Relaxed structures: Fm-3m LiI(110) on F-43m LuNiSb(110)

1 cell of LiI(110) on 1 of LuNiSb(110), with [1-10] along [1-10]; the film is strained by +3.8% and +3.8% in the plane and −1.8% along its normal. The learned potential PET-MAD placed the film on the substrate, for up to three pairs of terminations. DFT then relaxed up to 6 Å on each side of the interface, with the rest of the substrate held and the rest of the film rigid, and the same atoms of each slab alone.

The interface (9 I, 9 Li, 11 Lu, 11 Ni and 11 Sb atoms), relaxed in r2SCAN+rVV10:
51
Lattice="4.3831 0 0 0 6.1986 0 0 0 53.76" pbc="T T F"
Lu 0 0.015 6.647
Sb 4.383 3.116 6.561
Ni 2.192 4.602 6.797
Sb 2.191 0.011 8.837
Lu 2.191 3.095 8.826
Ni 0 1.529 8.851
Sb 0 3.094 11.035
Ni 2.191 4.648 11.03
Lu 0 6.194 11.037
Sb 2.192 0 13.221
Ni 0 1.55 13.221
Lu 2.192 3.099 13.221
Lu 0 0 15.412
Sb 0 3.099 15.412
Ni 2.192 4.649 15.412
Sb 2.192 0 17.604
Ni 0 1.55 17.604
Lu 2.192 3.099 17.604
Lu 0 0 19.795
Sb 0 3.099 19.795
Ni 2.192 4.649 19.795
Sb 2.192 0 21.987
Ni 0 1.55 21.987
Lu 2.192 3.099 21.987
Sb 0 3.093 24.169
Ni 2.192 4.654 24.176
Lu 0 6.19 24.168
Sb 2.192 0.013 26.359
Ni 0.001 1.516 26.352
Lu 2.192 3.109 26.369
Ni 2.192 4.649 28.442
Lu 0.001 0.036 28.527
Sb 0.001 3.101 28.569
Li 2.191 2.787 30.453
I 2.194 6.026 30.778
I 0.008 2.95 32.816
Li 0.008 0.017 33.024
Li 2.197 2.993 34.83
I 2.201 6.052 34.896
I 0.011 2.965 36.98
Li 0.011 6.064 36.98
Li 2.203 2.965 39.052
I 2.203 6.064 39.052
I 0.011 2.965 41.124
Li 0.011 6.064 41.124
Li 2.201 2.979 43.077
I 2.199 6.063 43.16
I 0.015 2.964 45.199
Li 0.023 6.077 45.48
Li 2.206 2.982 46.887
I 2.212 6.062 47.315

The strained slab of Fm-3m LiI(110) alone (9 I and 9 Li atoms), relaxed in r2SCAN+rVV10:
18
Lattice="4.3831 0 0 0 6.1986 0 0 0 30.24" pbc="T T F"
I 2.249 6.036 6.846
Li 2.211 3.333 7.354
Li 0.073 6.118 8.659
I 0.024 2.928 8.973
I 2.186 6.043 11.026
Li 2.223 3.125 11.136
I 0.009 2.946 13.06
Li 0.009 6.045 13.06
Li 2.2 2.946 15.132
I 2.2 6.045 15.132
I 0.009 2.946 17.204
Li 0.009 6.045 17.204
Li 2.199 2.96 19.157
I 2.197 6.044 19.24
I 0.012 2.945 21.279
Li 0.02 6.059 21.56
Li 2.204 2.963 22.967
I 2.21 6.043 23.394
